Relaxed structures from a DFT study of interstitial H near the interface of Al2O3 on 4H-SiC(0001)

They can include metastable forms and reference structures, such as a clean host or a free molecule. Learned potentials proposed many of the starting structures, and made any amorphous part.

A periodic cell (Al50C75H5O81Si75, net moment 1 μB), relaxed in r2SCAN:
286
Lattice="11.0974 0 0 -0.4268 11.0892 0 0.2194 0.2714 24.2736" pbc="T T T"
C 8.181 0.777 0.113
C 10.326 3.057 0.23
C 7.313 3.724 0.228
C 4.277 4.415 0.162
C 6.498 6.639 0.241
C 0.448 8.174 0.213
C 5.594 9.599 0.208
C 0.115 0.075 0.259
C 5.176 1.485 0.298
C 2.235 2.286 0.336
C 3.446 7.471 0.265
C 8.7 8.906 0.25
C 1.293 5.202 0.389
C 9.463 5.955 0.437
C 2.605 10.39 0.396
Si 6.485 0.243 0.801
Si 8.603 2.501 0.793
Si 5.598 3.243 0.825
Si 4.747 6.153 0.762
Si 6.903 8.381 0.797
Si 9.023 10.673 0.813
Si 0.476 1.831 0.877
Si 7.732 5.424 0.912
Si 1.718 6.98 0.864
Si 3.937 9.157 0.936
Si 0.89 9.85 0.921
Si 3.505 1.025 0.978
Si 2.648 4.015 0.975
Si 9.922 7.676 0.987
Si 10.708 4.716 1.065
C 6.472 0.278 2.724
C 8.602 2.501 2.729
C 5.602 3.245 2.745
C 4.743 6.201 2.709
C 6.919 8.419 2.72
C 9.04 10.656 2.73
C 3.479 1.035 2.83
C 0.5 1.784 2.773
C 2.621 3.995 2.834
C 7.736 5.449 2.799
C 1.757 6.945 2.776
C 9.883 7.687 2.844
C 3.903 9.164 2.804
C 0.904 9.898 2.802
C 10.718 4.72 2.893
Si 1.762 0.537 3.418
Si 9.874 1.286 3.387
Si 6.892 2.01 3.363
Si 3.916 2.765 3.431
Si 8.997 4.214 3.438
Si 6.019 4.97 3.387
Si 3.053 5.732 3.408
Si 8.165 7.182 3.412
Si 5.197 7.919 3.37
Si 2.191 8.665 3.421
Si 10.296 9.421 3.424
Si 7.326 10.147 3.365
Si 4.348 10.885 3.413
Si 0.917 3.492 3.457
Si 0.065 6.459 3.461
C 1.761 0.54 5.309
C 9.872 1.286 5.293
C 6.883 2.015 5.277
C 3.904 2.763 5.319
C 0.915 3.494 5.336
C 9.008 4.229 5.326
C 6.022 4.979 5.291
C 3.047 5.725 5.309
C 0.06 6.458 5.34
C 8.162 7.193 5.308
C 5.185 7.928 5.282
C 2.191 8.67 5.314
C 10.295 9.422 5.312
C 7.316 10.148 5.275
C 4.33 10.889 5.304
Si 6.464 0.29 5.912
Si 3.472 1.033 5.924
Si 0.481 1.769 5.935
Si 8.581 2.507 5.928
Si 5.614 3.255 5.921
Si 2.624 3.997 5.938
Si 10.722 4.727 5.946
Si 7.729 5.47 5.93
Si 4.755 6.212 5.928
Si 1.768 6.948 5.947
Si 9.867 7.695 5.934
Si 6.884 8.427 5.922
Si 3.905 9.162 5.924
Si 0.909 9.903 5.932
Si 9.014 10.651 5.92
C 6.45 0.289 7.803
C 3.467 1.038 7.809
C 0.481 1.771 7.82
C 8.573 2.513 7.822
C 5.613 3.263 7.812
C 2.619 3.997 7.827
C 10.719 4.73 7.831
C 7.736 5.48 7.817
C 4.752 6.216 7.823
C 1.763 6.944 7.834
C 9.867 7.7 7.814
C 6.875 8.431 7.816
C 3.895 9.167 7.822
C 0.91 9.899 7.818
C 9.009 10.654 7.808
Si 8.144 0.784 8.442
Si 5.179 1.535 8.424
Si 2.192 2.27 8.443
Si 10.285 2.998 8.44
Si 4.33 4.489 8.447
Si 8.58 8.928 8.447
Si 2.614 10.406 8.446
Si 10.723 11.129 8.436
Si 7.311 3.771 8.464
Si 1.331 5.219 8.462
Si 9.44 5.981 8.452
Si 6.461 6.704 8.465
Si 3.469 7.444 8.46
Si 0.476 8.173 8.453
Si 5.6 9.658 8.464
C 8.121 0.782 10.34
C 5.173 1.551 10.296
C 10.269 2.989 10.323
C 4.323 4.486 10.347
C 9.454 6.001 10.327
C 8.572 8.939 10.328
C 2.608 10.419 10.348
C 10.723 11.12 10.322
C 2.192 2.278 10.355
C 7.314 3.794 10.39
C 1.325 5.206 10.37
C 6.464 6.703 10.359
C 3.456 7.443 10.362
C 0.482 8.165 10.351
C 5.586 9.657 10.38
Si 3.482 1.06 10.941
Si 0.469 1.764 10.907
Si 8.554 2.503 10.902
Si 5.608 3.262 10.944
Si 2.617 4 10.945
Si 0.905 9.89 10.942
Si 8.996 10.657 10.92
Si 6.406 0.303 10.976
Si 10.687 4.727 10.952
Si 7.784 5.54 11.045
Si 4.759 6.217 10.957
Si 1.749 6.921 10.967
Si 9.857 7.724 10.968
Si 6.874 8.425 11.011
Si 3.874 9.168 10.961
H 0.487 1.724 12.386
O 10.575 4.668 12.537
H 4.719 6.186 12.452
O 6.192 0.391 12.612
O 3.609 1.14 12.615
O 8.435 2.441 12.566
O 5.568 3.177 12.62
O 2.744 4.012 12.63
O 1.828 6.884 12.638
O 9.753 7.907 12.623
O 6.916 8.293 12.613
O 3.74 9.269 12.618
O 0.889 9.718 12.593
O 9.078 10.744 12.56
O 8.01 5.699 12.686
Al 4.265 10.876 13.48
Al 3.929 2.856 13.581
Al 8.115 7.437 13.576
Al 2.033 8.534 13.637
Al 6.886 2.35 13.729
Al 9.306 4.164 13.655
Al 10.168 9.465 13.685
Al 9.551 1.091 13.76
Al 2.532 5.432 13.899
O 10.286 2.678 14.184
O 10.473 11.163 14.429
O 7.941 1.04 14.602
O 5.043 1.861 14.633
O 7.691 3.784 14.578
O 8.736 8.876 14.639
O 2.723 10.187 14.585
O 3.875 4.377 14.745
O 2.922 7.104 14.707
O 2.043 1.741 14.802
O 0.506 8.828 14.768
Al 1.105 11.095 14.826
O 1.213 4.623 14.938
Al 0.703 2.853 15.046
O 9.667 5.346 15.016
O 5.209 10.36 15.066
O 7.464 6.877 15.255
Al 7.825 5.167 15.718
Al 6.647 11.206 15.774
Al 0.055 5.559 15.931
Al 3.838 9.682 15.991
H 5.437 7.563 16.053
Al 8.137 8.432 16.25
Al 4.675 1.476 16.305
Al 4.38 4.425 16.433
Al 2.682 7.128 16.427
O 0.887 6.978 16.554
Al 0.318 8.709 16.596
O 0.668 10.669 16.59
O 11.052 2.42 16.652
O 6.181 4.422 16.68
O 4.817 7.934 16.716
O 6.352 1.419 16.848
O 2.522 8.834 16.898
O 7.342 10.036 16.89
O 3.498 11.135 16.975
O 3.998 2.844 17.212
O 9.69 8.549 17.157
O 8.805 5.066 17.294
O 3.183 5.594 17.256
Al 0.306 0.947 17.543
Al 6.878 2.98 17.613
O 0.276 4.792 17.585
Al 10.004 3.591 17.692
O 7.313 7.462 17.757
O 8.55 2.553 17.864
Al 1.993 10.473 17.859
O 1.905 1.115 18.343
Al 1.804 5.204 18.427
Al 8.639 6.45 18.387
Al 5.707 7.795 18.391
O 0.621 9.073 18.562
O 9.739 11.277 18.554
Al 3.264 2.188 18.723
Al 7.106 10.336 18.679
O 5.511 9.516 18.9
Al 9.921 9.079 18.991
O 6.305 3.511 19.247
O 2.256 3.609 19.201
Al 9.121 1.495 19.325
O 10.475 2.781 19.251
O 9.837 7.239 19.405
O 2.726 10.031 19.355
O 7.412 0.83 19.471
O 4.658 1.264 19.486
O 5.367 6.469 19.591
O 8.183 9.313 19.588
O 1.661 6.484 19.668
O 8.139 5.524 19.796
Al 1.825 8.431 19.811
Al 4.309 10.559 19.764
Al 6.472 5.108 20.012
Al 0.863 2.937 20.116
Al 5.895 2.236 20.458
O 3.427 8.152 20.571
O 1.156 1.415 20.927
Al 9.439 6.286 20.935
O 10.2 9.681 20.905
O 9.505 1.144 21.18
O 0.622 4.271 21.192
Al 4.407 6.929 21.188
Al 10.988 0.262 21.417
O 4.745 3.161 21.383
Al 1.495 5.859 21.447
Al 8.507 9.198 21.392
O 1.377 9.019 21.505
O 4.541 10.307 21.489
O 3.337 5.56 21.661
O 8.328 7.433 21.731
O 7.233 2.368 21.777
O 6.526 5.223 21.825
O 11.007 6.844 21.759
O 5.778 7.897 21.877
O 9.237 4.712 22.049
Al 3.036 9.334 22.042
O 7.264 10.354 21.975
Al 2.336 1.089 22.295
Al 8.19 0.957 22.37
Al 7.644 3.97 22.538
Al 0.017 8.496 22.537
Al 5.762 9.595 22.524
Al 3.918 4.078 22.563
Al 6.937 6.812 22.592
Al 10.824 4.231 22.754
O 0.602 0.469 23.058
O 2.665 2.695 23.099
O 3.559 7.995 23.094
O 9.419 9.226 23.102
O 1.214 5.244 23.242
O 2.723 10.781 23.162
H 5.309 1.749 23.477
H 9.729 6.273 23.623

A periodic cell (Al50C75H5O81Si75, net moment 1 μB), relaxed in r2SCAN:
286
Lattice="11.0974 0 0 -0.4268 11.0892 0 0.2194 0.2714 24.2736" pbc="T T T"
C 8.169 0.788 0.118
C 10.318 3.071 0.216
C 7.306 3.738 0.208
C 4.272 4.43 0.17
C 6.476 6.648 0.218
C 0.429 8.199 0.201
C 5.576 9.62 0.174
C 0.049 0.082 0.29
C 5.165 1.508 0.31
C 3.421 7.505 0.272
C 8.668 8.905 0.256
C 2.579 10.468 0.281
C 2.204 2.328 0.372
C 1.283 5.227 0.371
C 9.451 5.971 0.421
Si 6.476 0.257 0.799
Si 8.597 2.512 0.787
Si 5.599 3.262 0.836
Si 4.731 6.181 0.76
Si 6.882 8.392 0.785
Si 0.449 1.831 0.88
Si 7.722 5.441 0.897
Si 1.694 7.008 0.862
Si 3.914 9.199 0.896
Si 0.864 9.888 0.88
Si 8.991 10.674 0.851
Si 3.482 1.064 0.978
Si 2.629 4.047 0.997
Si 10.696 4.732 1.047
Si 9.905 7.691 0.982
C 6.461 0.289 2.72
C 8.592 2.514 2.721
C 5.595 3.262 2.744
C 4.728 6.218 2.701
C 6.898 8.431 2.708
C 3.465 1.052 2.822
C 0.483 1.797 2.774
C 2.61 4.018 2.843
C 7.724 5.464 2.784
C 1.742 6.96 2.77
C 9.873 7.699 2.837
C 3.882 9.197 2.771
C 0.906 9.918 2.772
C 9.015 10.66 2.751
C 10.71 4.734 2.878
Si 1.748 0.551 3.414
Si 9.861 1.296 3.39
Si 6.884 2.021 3.361
Si 3.905 2.783 3.431
Si 8.988 4.228 3.428
Si 6.01 4.989 3.384
Si 3.039 5.753 3.411
Si 8.152 7.197 3.403
Si 5.178 7.94 3.354
Si 2.179 8.684 3.407
Si 10.291 9.433 3.414
Si 7.308 10.155 3.373
Si 4.336 10.903 3.408
Si 0.902 3.504 3.457
Si 0.052 6.471 3.457
C 1.753 0.55 5.303
C 9.863 1.296 5.291
C 6.876 2.025 5.271
C 3.896 2.772 5.313
C 0.906 3.504 5.332
C 9 4.24 5.315
C 6.014 4.991 5.284
C 3.039 5.737 5.305
C 0.052 6.466 5.333
C 8.152 7.205 5.296
C 5.171 7.943 5.266
C 2.183 8.682 5.301
C 10.293 9.433 5.302
C 7.304 10.156 5.275
C 4.321 10.901 5.295
Si 6.454 0.299 5.911
Si 3.464 1.043 5.923
Si 0.474 1.778 5.935
Si 8.574 2.517 5.925
Si 5.607 3.265 5.917
Si 2.615 4.007 5.936
Si 10.714 4.737 5.944
Si 7.722 5.481 5.923
Si 4.746 6.225 5.923
Si 1.759 6.96 5.943
Si 9.861 7.705 5.927
Si 6.873 8.436 5.917
Si 3.894 9.173 5.92
Si 0.904 9.913 5.929
Si 9.007 10.659 5.917
C 6.444 0.296 7.798
C 3.463 1.044 7.806
C 0.478 1.776 7.818
C 8.57 2.518 7.814
C 5.609 3.269 7.805
C 2.615 4.003 7.821
C 10.715 4.735 7.825
C 7.733 5.487 7.806
C 4.747 6.224 7.813
C 1.758 6.95 7.827
C 9.862 7.707 7.804
C 6.869 8.436 7.806
C 3.888 9.175 7.816
C 0.907 9.905 7.814
C 9.005 10.659 7.802
Si 8.139 0.789 8.438
Si 5.175 1.54 8.424
Si 2.19 2.276 8.445
Si 10.282 3.002 8.438
Si 4.326 4.496 8.441
Si 9.437 5.987 8.445
Si 8.575 8.932 8.44
Si 10.721 11.132 8.435
Si 7.31 3.777 8.456
Si 1.328 5.225 8.458
Si 6.457 6.709 8.457
Si 3.464 7.45 8.456
Si 0.472 8.178 8.451
Si 5.595 9.662 8.46
Si 2.609 10.413 8.451
C 8.117 0.782 10.334
C 5.174 1.552 10.296
C 10.269 2.988 10.32
C 4.325 4.489 10.337
C 9.454 6.003 10.316
C 6.463 6.704 10.346
C 0.48 8.165 10.346
C 8.57 8.939 10.319
C 10.724 11.118 10.319
C 2.196 2.281 10.355
C 7.319 3.797 10.374
C 1.327 5.207 10.363
C 3.454 7.444 10.355
C 5.583 9.656 10.368
C 2.607 10.424 10.356
Si 0.473 1.763 10.905
Si 8.551 2.503 10.899
Si 5.617 3.268 10.928
Si 2.62 4.004 10.948
Si 10.689 4.73 10.943
Si 8.994 10.657 10.911
Si 6.403 0.297 10.979
Si 3.486 1.066 10.956
Si 7.785 5.541 11.036
Si 4.76 6.22 10.951
Si 1.749 6.921 10.969
Si 9.855 7.724 10.963
Si 6.871 8.423 11.002
Si 3.875 9.166 10.962
Si 0.904 9.884 10.952
H 0.502 1.717 12.38
H 4.726 6.192 12.443
O 10.585 4.677 12.528
O 9.069 10.739 12.547
O 6.181 0.353 12.611
O 3.627 1.154 12.634
O 8.43 2.439 12.56
O 5.598 3.194 12.6
O 2.762 4.017 12.628
O 1.829 6.875 12.634
O 9.747 7.901 12.617
O 6.91 8.286 12.602
O 3.751 9.259 12.616
O 0.884 9.689 12.597
O 8.008 5.701 12.67
Al 4.252 10.835 13.481
Al 3.991 2.89 13.565
Al 8.118 7.43 13.559
Al 9.563 1.064 13.748
Al 6.901 2.365 13.748
Al 9.348 4.133 13.657
Al 2.007 8.5 13.676
Al 10.168 9.448 13.691
Al 2.543 5.434 13.926
O 10.319 2.643 14.132
O 10.486 11.141 14.404
O 7.96 1.035 14.606
O 5.135 1.938 14.631
O 7.734 3.778 14.584
O 8.7 8.908 14.62
O 2.713 10.168 14.597
O 3.911 4.378 14.726
O 2.876 7.101 14.729
O 0.469 8.773 14.776
O 2.04 1.72 14.859
Al 1.1 11.091 14.866
Al 0.702 2.834 15.047
O 1.252 4.582 14.956
O 9.753 5.257 15.045
O 5.165 10.442 15.121
O 7.604 6.824 15.241
H 5.342 6.279 15.521
Al 7.936 5.133 15.739
Al 6.681 11.182 15.772
Al 0.127 5.519 15.982
Al 3.824 9.642 16.06
Al 8.145 8.398 16.226
Al 4.742 1.424 16.257
Al 4.481 4.469 16.398
Al 2.837 7.186 16.489
O 10.961 2.414 16.626
O 0.972 6.914 16.633
Al 0.373 8.641 16.603
O 0.591 10.711 16.612
O 6.28 4.377 16.767
O 4.529 8.04 16.837
O 2.312 8.911 16.844
O 6.403 1.384 16.894
O 7.368 10.024 16.899
O 3.475 11.154 17.012
O 4.079 2.831 17.139
O 9.702 8.476 17.153
O 8.909 5.085 17.318
O 3.256 5.566 17.272
Al 0.239 0.975 17.566
O 0.355 4.721 17.637
Al 6.858 2.938 17.707
O 7.291 7.455 17.716
Al 10.047 3.589 17.752
Al 1.927 10.475 17.848
O 8.541 2.638 18.091
Al 5.629 7.795 18.213
O 1.858 1.138 18.369
Al 1.885 5.193 18.412
Al 8.651 6.493 18.36
O 9.667 11.235 18.542
Al 3.295 2.155 18.572
O 0.582 9.088 18.612
Al 7.123 10.327 18.682
O 5.546 9.498 18.893
Al 9.902 9.095 18.978
O 10.648 2.62 19.223
O 2.39 3.585 19.209
O 2.694 10.025 19.346
Al 9.158 1.472 19.399
O 6.167 3.467 19.363
O 9.826 7.256 19.423
O 7.375 0.827 19.548
O 4.607 1.205 19.469
O 5.361 6.47 19.515
O 8.187 9.312 19.609
O 1.693 6.458 19.682
Al 4.308 10.486 19.671
O 8.138 5.52 19.762
Al 1.785 8.437 19.823
Al 6.478 5.126 19.941
Al 1.025 2.848 20.106
Al 5.92 2.058 20.459
O 3.39 8.151 20.592
Al 9.435 6.296 20.922
O 10.207 9.712 20.944
O 1.522 1.374 21.035
Al 4.424 6.904 21.059
O 9.622 1.175 21.199
O 0.678 4.19 21.18
Al 1.504 5.824 21.424
Al 8.518 9.193 21.405
O 4.516 10.345 21.435
Al 11.159 0.272 21.484
O 1.369 9.096 21.513
O 4.424 2.564 21.603
O 3.421 5.481 21.598
O 11.022 6.852 21.735
O 8.282 7.404 21.709
O 7.206 2.345 21.792
O 6.448 5.154 21.779
O 5.73 7.891 21.851
O 9.251 4.695 22.012
Al 3.027 9.341 22.035
O 7.272 10.37 21.963
Al 2.986 1.447 22.122
Al 8.264 0.951 22.38
Al 7.659 3.964 22.517
Al -0.003 8.531 22.525
Al 5.756 9.61 22.482
Al 3.936 4.073 22.612
Al 6.884 6.793 22.565
Al 10.845 4.203 22.729
O 2.753 10.965 23.03
O 0.389 0.357 23.138
O 3.515 8.042 23.115
O 9.367 9.154 23.113
O 2.6 2.823 23.17
O 1.229 5.258 23.215
H 5.36 1.771 23.489
H 9.723 6.29 23.607

A periodic cell (Al50C75H5O81Si75, charge -1), relaxed in r2SCAN:
286
Lattice="11.0974 0 0 -0.4268 11.0892 0 0.2194 0.2714 24.2736" pbc="T T T"
C 8.164 0.788 0.119
C 10.314 3.068 0.202
C 7.304 3.743 0.205
C 4.27 4.429 0.167
C 6.47 6.65 0.218
C 0.421 8.2 0.196
C 8.661 8.906 0.248
C 5.567 9.621 0.172
C 0.045 0.077 0.292
C 5.162 1.508 0.311
C 3.41 7.505 0.275
C 2.576 10.467 0.283
C 2.204 2.324 0.365
C 1.277 5.223 0.359
C 9.445 5.971 0.417
Si 6.472 0.256 0.795
Si 8.593 2.511 0.778
Si 5.598 3.262 0.83
Si 4.725 6.18 0.753
Si 6.875 8.394 0.779
Si 8.984 10.672 0.846
Si 0.447 1.829 0.869
Si 7.716 5.442 0.892
Si 1.684 7.005 0.854
Si 3.908 9.197 0.896
Si 0.86 9.885 0.878
Si 3.479 1.062 0.977
Si 2.625 4.044 0.987
Si 10.689 4.728 1.032
Si 9.898 7.692 0.973
C 6.455 0.285 2.719
C 8.587 2.51 2.717
C 5.59 3.258 2.742
C 4.721 6.213 2.699
C 6.891 8.428 2.706
C 9.009 10.655 2.749
C 3.46 1.046 2.822
C 0.479 1.791 2.769
C 2.604 4.012 2.837
C 7.718 5.46 2.781
C 1.734 6.953 2.766
C 9.867 7.694 2.832
C 3.877 9.191 2.772
C 0.901 9.911 2.773
C 10.704 4.727 2.868
Si 1.743 0.544 3.41
Si 9.856 1.29 3.385
Si 6.879 2.016 3.356
Si 3.9 2.777 3.427
Si 0.897 3.499 3.45
Si 8.983 4.222 3.422
Si 6.004 4.984 3.379
Si 3.032 5.746 3.405
Si 8.146 7.192 3.397
Si 5.171 7.935 3.351
Si 2.172 8.676 3.404
Si 10.285 9.427 3.41
Si 7.303 10.15 3.369
Si 4.33 10.897 3.406
Si 0.045 6.464 3.45
C 1.747 0.54 5.301
C 9.858 1.287 5.288
C 6.87 2.016 5.268
C 3.889 2.763 5.312
C 0.899 3.495 5.328
C 8.994 4.231 5.311
C 6.007 4.982 5.281
C 3.03 5.727 5.301
C 0.044 6.456 5.328
C 8.145 7.196 5.291
C 5.164 7.933 5.263
C 2.175 8.67 5.298
C 10.286 9.423 5.299
C 7.297 10.148 5.271
C 4.314 10.892 5.295
Si 6.448 0.291 5.908
Si 3.457 1.033 5.923
Si 0.468 1.769 5.933
Si 8.568 2.507 5.922
Si 5.6 3.256 5.916
Si 2.608 3.998 5.936
Si 10.707 4.727 5.942
Si 7.715 5.471 5.919
Si 4.737 6.215 5.919
Si 1.751 6.948 5.942
Si 9.853 7.694 5.922
Si 6.866 8.427 5.91
Si 3.885 9.163 5.917
Si 0.897 9.901 5.927
Si 9 10.65 5.914
C 6.437 0.284 7.793
C 3.455 1.03 7.806
C 0.473 1.764 7.815
C 8.563 2.505 7.81
C 5.602 3.256 7.803
C 2.607 3.99 7.821
C 10.707 4.722 7.825
C 7.724 5.473 7.802
C 4.736 6.211 7.808
C 1.748 6.934 7.826
C 9.853 7.692 7.798
C 6.862 8.425 7.796
C 3.877 9.161 7.811
C 0.9 9.888 7.811
C 8.998 10.647 7.799
Si 8.13 0.777 8.439
Si 5.167 1.527 8.426
Si 2.186 2.263 8.45
Si 10.274 2.986 8.438
Si 4.319 4.482 8.444
Si 9.428 5.973 8.445
Si 6.446 6.699 8.447
Si 8.568 8.918 8.433
Si 5.585 9.649 8.449
Si 10.717 11.118 8.431
Si 7.302 3.762 8.457
Si 1.32 5.208 8.466
Si 3.453 7.436 8.455
Si 0.46 8.16 8.452
Si 2.6 10.399 8.454
C 8.108 0.766 10.335
C 5.167 1.535 10.296
C 10.262 2.966 10.317
C 4.322 4.473 10.338
C 9.44 5.986 10.317
C 6.448 6.696 10.328
C 0.463 8.139 10.346
C 8.562 8.922 10.31
C 5.569 9.637 10.346
C 10.724 11.099 10.309
C 2.194 2.267 10.359
C 7.312 3.779 10.368
C 1.316 5.185 10.374
C 3.439 7.427 10.351
C 2.595 10.408 10.36
Si 0.471 1.744 10.903
Si 8.544 2.487 10.913
Si 5.616 3.247 10.942
Si 10.67 4.707 10.947
Si 4.752 6.206 10.946
Si 8.994 10.641 10.896
Si 6.389 0.271 10.973
Si 3.481 1.052 10.969
Si 2.622 3.988 10.968
Si 7.759 5.527 11.024
Si 1.738 6.901 10.978
Si 9.836 7.705 10.973
Si 6.856 8.416 10.982
Si 3.864 9.148 10.96
Si 0.892 9.855 10.956
H 0.513 1.692 12.372
H 4.728 6.188 12.437
O 10.532 4.644 12.527
O 9.1 10.713 12.52
O 6.151 0.279 12.598
O 3.63 1.138 12.646
O 8.441 2.428 12.572
O 5.615 3.161 12.599
O 2.787 4.008 12.643
O 7.924 5.723 12.642
O 1.819 6.851 12.639
O 9.7 7.886 12.638
O 6.89 8.313 12.587
O 3.747 9.238 12.605
O 0.854 9.618 12.591
Al 8.079 7.398 13.518
Al 4.191 10.808 13.464
Al 4.045 2.906 13.616
Al 9.377 3.99 13.681
Al 1.938 8.457 13.717
Al 10.182 9.432 13.695
Al 9.587 0.987 13.761
Al 6.916 2.262 13.836
Al 2.582 5.427 13.949
O 10.37 2.546 14.11
O 10.555 11.105 14.362
O 7.953 0.827 14.527
O 7.78 3.691 14.62
O 8.597 9.13 14.607
O 2.647 10.136 14.582
O 5.224 1.998 14.672
O 3.984 4.432 14.721
O 2.865 7.098 14.737
O 2.069 1.765 14.835
O 0.383 8.642 14.784
Al 1.131 11.163 14.906
O 1.304 4.572 14.967
Al 0.717 2.843 15.056
O 9.838 5.056 15.078
O 5.082 10.544 15.095
O 7.857 6.757 15.188
Al 6.97 10.324 15.17
H 6.489 8.699 15.349
Al 8.032 5.079 15.75
Al 0.164 5.471 16.018
Al 3.812 9.628 16.059
Al 8.018 8.347 16.202
Al 5.003 1.281 16.275
Al 4.511 4.377 16.409
Al 2.846 7.172 16.503
O 10.961 2.42 16.621
Al 0.339 8.576 16.616
O 0.582 10.754 16.611
O 0.993 6.871 16.672
O 6.315 4.438 16.77
O 2.27 8.905 16.811
O 4.482 8.029 16.862
O 7.5 10.105 16.89
O 3.499 11.127 17.024
O 4.103 2.758 17.063
O 9.65 8.35 17.136
O 6.449 1.453 17.166
O 9.005 5.137 17.33
O 3.305 5.535 17.256
Al 0.254 1.018 17.619
O 0.43 4.679 17.666
O 7.257 7.42 17.684
Al 6.896 3.003 17.757
Al 10.092 3.606 17.783
Al 1.925 10.468 17.823
O 8.585 2.744 18.224
Al 5.633 7.838 18.201
Al 8.721 6.599 18.309
O 1.893 1.131 18.381
Al 1.958 5.163 18.418
Al 3.356 2.123 18.506
O 0.549 9.099 18.583
Al 7.096 10.466 18.563
O 9.696 11.231 18.581
O 5.548 9.553 18.845
Al 9.854 9.184 18.95
O 10.751 2.547 19.192
O 2.475 3.563 19.207
O 2.693 9.987 19.319
Al 9.182 1.493 19.437
O 6.175 3.531 19.399
O 4.608 1.209 19.502
O 5.365 6.515 19.522
O 9.826 7.353 19.46
O 7.402 0.878 19.641
O 8.133 9.396 19.567
Al 4.299 10.499 19.641
O 8.168 5.596 19.727
O 1.701 6.44 19.668
Al 1.752 8.443 19.81
Al 6.513 5.19 19.924
Al 1.109 2.821 20.09
Al 5.977 2.064 20.427
O 3.338 8.127 20.622
Al 9.43 6.341 20.904
O 10.179 9.741 20.944
Al 4.418 6.909 21.049
O 1.561 1.356 21.052
O 9.655 1.219 21.233
O 0.705 4.167 21.159
Al 1.511 5.82 21.408
Al 8.485 9.226 21.351
O 4.49 10.331 21.417
Al 11.181 0.281 21.487
O 1.341 9.146 21.501
O 4.461 2.566 21.623
O 3.429 5.478 21.599
O 11.034 6.862 21.73
O 8.269 7.44 21.703
O 7.222 2.375 21.816
O 6.475 5.192 21.773
O 5.707 7.906 21.865
O 9.262 4.715 21.999
Al 3.009 9.335 22.027
O 7.262 10.39 21.979
Al 3.041 1.44 22.11
Al 8.266 0.971 22.37
Al 7.667 3.991 22.507
Al -0.025 8.553 22.508
Al 5.742 9.63 22.47
Al 3.949 4.066 22.6
Al 6.881 6.82 22.56
Al 10.851 4.189 22.698
O 2.769 10.961 23.041
O 0.397 0.329 23.145
O 3.484 8.045 23.126
O 9.353 9.162 23.109
O 2.615 2.81 23.167
O 1.226 5.247 23.204
H 5.36 1.774 23.491
H 9.717 6.285 23.602
